Relaxed structures: F-43m LiZnN(100) on F-43m BeS(100)

4 cells of LiZnN(100) on 4 of BeS(100), with [011] along [01-1]; the film is strained by +0.1% and +0.1% in the plane and +0.0% along its normal. The learned potential PET-MAD placed the film on the substrate, for up to three pairs of terminations. DFT then relaxed up to 6 Å on each side of the interface, with the rest of the substrate held and the rest of the film rigid, and the same atoms of each slab alone.

The interface (32 Be, 36 Li, 36 N, 32 S and 36 Zn atoms), relaxed in r2SCAN+rVV10:
172
Lattice="0 6.8798 0 -6.8798 0 0 0 0 53.76" pbc="T T F"
Be 0 0.002 6.809
Be -3.439 3.442 6.809
S -3.439 1.583 6.974
S -0.003 1.859 6.973
S 0 5.022 6.974
S -3.442 5.299 6.973
Be -5.161 1.719 8.225
Be -1.719 1.717 8.227
Be -5.159 5.156 8.227
Be -1.721 5.159 8.225
S -5.154 3.439 9.451
S -1.726 3.438 9.45
S -5.165 6.878 9.45
S -1.714 6.878 9.451
Be -3.439 0 10.66
Be 0 0 10.668
Be -3.44 3.44 10.668
Be 0 3.44 10.66
S -3.44 1.72 11.863
S 0 1.72 11.863
S -3.44 5.16 11.863
S 0 5.16 11.863
Be -5.16 1.72 13.08
Be -1.72 1.72 13.08
Be -5.16 5.16 13.08
Be -1.72 5.16 13.08
S -5.16 0 14.296
S -1.72 0 14.296
S -5.16 3.44 14.296
S -1.72 3.44 14.296
Be -3.44 0 15.512
Be 0 0 15.512
Be -3.44 3.44 15.512
Be 0 3.44 15.512
S -3.44 1.72 16.728
S 0 1.72 16.728
S -3.44 5.16 16.728
S 0 5.16 16.728
Be -5.16 1.72 17.944
Be -1.72 1.72 17.944
Be -5.16 5.16 17.944
Be -1.72 5.16 17.944
S -5.16 0 19.161
S -1.72 0 19.161
S -5.16 3.44 19.161
S -1.72 3.44 19.161
Be -3.441 3.442 20.356
Be -6.878 3.454 20.377
Be -6.879 6.874 20.368
Be -3.442 6.873 20.374
S -6.868 1.715 21.571
S -3.437 1.734 21.567
S -3.456 5.138 21.579
S -0.001 5.176 21.607
Be -1.715 1.762 22.743
Be -5.145 1.744 22.792
Be -1.75 5.128 22.781
Be -5.15 5.152 22.831
S -5.083 0.043 24.012
S -1.822 0.018 24.001
S -1.632 3.407 24.018
S -5.266 3.41 24.059
Li -0.006 1.026 24.994
Be -3.466 0.564 25.263
Zn -3.444 3.213 25.494
Li -5.183 5.251 25.567
Zn -1.607 5.303 25.667
Be -6.789 3.286 25.89
N -3.409 1.498 26.559
N -6.843 1.851 26.664
N -6.841 4.777 26.659
N -3.37 4.905 26.659
Li -6.83 6.696 27.524
Zn -5.149 1.562 27.649
Zn -1.658 1.555 27.641
Li -3.403 6.683 27.675
Li -3.395 3.197 27.905
Zn -5.107 4.942 27.928
Li -6.856 3.245 28.027
Zn -1.707 4.925 28.052
N -5.123 6.71 28.966
N -1.68 6.719 28.984
N -1.7 3.227 29.109
N -5.104 3.254 29.075
Li -5.117 1.535 30.178
Li -1.687 1.531 30.188
Zn -6.839 6.71 30.158
Zn -3.406 6.707 30.196
Zn -6.839 3.24 30.32
Zn -3.407 3.247 30.289
Li -5.123 4.977 30.295
Li -1.681 4.975 30.353
N -6.842 1.533 31.463
N -3.402 1.533 31.463
N -6.842 4.973 31.463
N -3.402 4.973 31.463
Zn -5.122 1.533 32.678
Zn -1.682 1.533 32.678
Li -6.842 3.253 32.678
Li -3.402 3.253 32.678
Zn -5.122 4.973 32.678
Zn -1.682 4.973 32.678
Li -6.842 6.693 32.678
Li -3.402 6.693 32.678
N -5.122 3.253 33.894
N -1.682 3.253 33.894
N -5.122 6.693 33.894
N -1.682 6.693 33.894
Li -5.122 1.533 35.109
Li -1.682 1.533 35.109
Zn -6.842 3.253 35.109
Zn -3.402 3.253 35.109
Li -5.122 4.973 35.109
Li -1.682 4.973 35.109
Zn -6.842 6.693 35.109
Zn -3.402 6.693 35.109
N -6.842 1.533 36.325
N -3.402 1.533 36.325
N -6.842 4.973 36.325
N -3.402 4.973 36.325
Zn -5.122 1.533 37.54
Zn -1.682 1.533 37.54
Li -6.842 3.253 37.54
Li -3.402 3.253 37.54
Zn -5.122 4.973 37.54
Zn -1.682 4.973 37.54
Li -6.842 6.693 37.54
Li -3.402 6.693 37.54
N -5.122 3.253 38.756
N -1.682 3.253 38.756
N -5.122 6.693 38.756
N -1.682 6.693 38.756
Li -5.122 1.533 39.971
Li -1.682 1.533 39.971
Zn -6.842 3.253 39.971
Zn -3.402 3.253 39.971
Li -5.122 4.973 39.971
Li -1.682 4.973 39.971
Zn -6.842 6.693 39.971
Zn -3.402 6.693 39.971
N -6.842 1.533 41.187
N -3.402 1.533 41.187
N -6.842 4.973 41.187
N -3.402 4.973 41.187
Zn -1.687 1.535 42.287
Zn -1.687 4.975 42.287
Li -3.405 3.254 42.399
Li -3.405 6.694 42.399
Zn -5.109 1.534 42.488
Li -6.824 3.253 42.461
Zn -5.109 4.974 42.488
Li -6.824 6.693 42.461
N -1.675 3.254 43.541
N -1.675 6.694 43.541
N -5.074 3.253 43.687
N -5.074 6.693 43.687
Li -1.483 1.533 44.495
Li -1.483 4.973 44.495
Zn -3.285 3.254 44.812
Zn -3.285 6.694 44.812
Zn -6.758 3.255 45.004
Zn -6.758 6.694 45.004
Li -5.08 1.534 45.07
Li -5.08 4.973 45.07
N -6.848 1.536 45.981
N -6.848 4.976 45.981
N -3.414 1.533 46.151
N -3.414 4.973 46.151
Zn -1.645 1.536 46.739
Zn -1.645 4.976 46.739
Li -4.247 3.253 47.023
Li -4.247 6.693 47.023

The strained slab of F-43m LiZnN(100) alone (36 Li, 36 N and 36 Zn atoms), relaxed in r2SCAN+rVV10:
108
Lattice="0 6.8798 0 -6.8798 0 0 0 0 34.56" pbc="T T F"
Li -2.041 0.65 6.496
Li -0.18 4.549 6.578
Li -5.504 0.067 6.778
Zn -3.357 5.077 6.861
Zn -4.964 2.789 6.984
N -5.184 4.828 6.985
N -1.662 5.649 7.19
N -6.643 1.639 7.44
N -3.327 1.802 7.531
Zn -1.415 2.381 8.203
Li -0.595 0.037 8.409
Li -3.162 0.26 8.789
Zn -1.692 4.947 9.025
Zn -5.253 4.974 8.978
Zn -5.508 1.538 9.08
Li -3.492 2.966 9.063
N -5.108 3.28 10.14
N -1.737 3.294 10.055
N -1.687 6.626 10.127
N -5.111 6.68 10.056
Li -1.692 1.524 11.034
Zn -6.86 3.255 11.207
Zn -6.874 6.698 11.233
Zn -3.373 6.673 11.264
Li -5.099 1.524 11.382
Zn -3.408 3.271 11.365
Li -5.139 4.986 11.353
Li -1.67 4.983 11.363
N -6.843 1.535 12.496
N -3.403 1.535 12.496
N -6.843 4.975 12.496
N -3.403 4.975 12.496
Zn -5.123 1.535 13.711
Zn -1.683 1.535 13.711
Li -6.843 3.255 13.711
Li -3.403 3.255 13.711
Zn -5.123 4.975 13.711
Zn -1.683 4.975 13.711
Li -6.843 6.695 13.711
Li -3.403 6.695 13.711
N -5.123 3.255 14.927
N -1.683 3.255 14.927
N -5.123 6.695 14.927
N -1.683 6.695 14.927
Li -5.123 1.535 16.142
Li -1.683 1.535 16.142
Zn -6.843 3.255 16.142
Zn -3.403 3.255 16.142
Li -5.123 4.975 16.142
Li -1.683 4.975 16.142
Zn -6.843 6.695 16.142
Zn -3.403 6.695 16.142
N -6.843 1.535 17.358
N -3.403 1.535 17.358
N -6.843 4.975 17.358
N -3.403 4.975 17.358
Zn -5.123 1.535 18.573
Zn -1.683 1.535 18.573
Li -6.843 3.255 18.573
Li -3.403 3.255 18.573
Zn -5.123 4.975 18.573
Zn -1.683 4.975 18.573
Li -6.843 6.695 18.573
Li -3.403 6.695 18.573
N -5.123 3.255 19.789
N -1.683 3.255 19.789
N -5.123 6.695 19.789
N -1.683 6.695 19.789
Li -5.123 1.535 21.004
Li -1.683 1.535 21.004
Zn -6.843 3.255 21.004
Zn -3.403 3.255 21.004
Li -5.123 4.975 21.004
Li -1.683 4.975 21.004
Zn -6.843 6.695 21.004
Zn -3.403 6.695 21.004
N -6.843 1.535 22.22
N -3.403 1.535 22.22
N -6.843 4.975 22.22
N -3.403 4.975 22.22
Zn -1.688 1.537 23.32
Zn -1.688 4.977 23.32
Li -3.406 3.256 23.432
Li -3.406 6.696 23.432
Zn -5.11 1.535 23.521
Li -6.826 3.255 23.494
Zn -5.11 4.975 23.521
Li -6.826 6.695 23.494
N -1.676 3.256 24.573
N -1.676 6.695 24.573
N -5.075 3.255 24.72
N -5.075 6.695 24.72
Li -1.484 1.535 25.528
Li -1.484 4.975 25.528
Zn -3.286 3.256 25.845
Zn -3.286 6.696 25.845
Zn -6.759 3.256 26.037
Zn -6.759 6.696 26.037
Li -5.081 1.535 26.103
Li -5.081 4.975 26.103
N -6.85 1.538 27.014
N -6.85 4.978 27.014
N -3.415 1.534 27.184
N -3.415 4.974 27.184
Zn -1.646 1.538 27.772
Zn -1.646 4.978 27.772
Li -4.248 3.255 28.056
Li -4.248 6.695 28.056
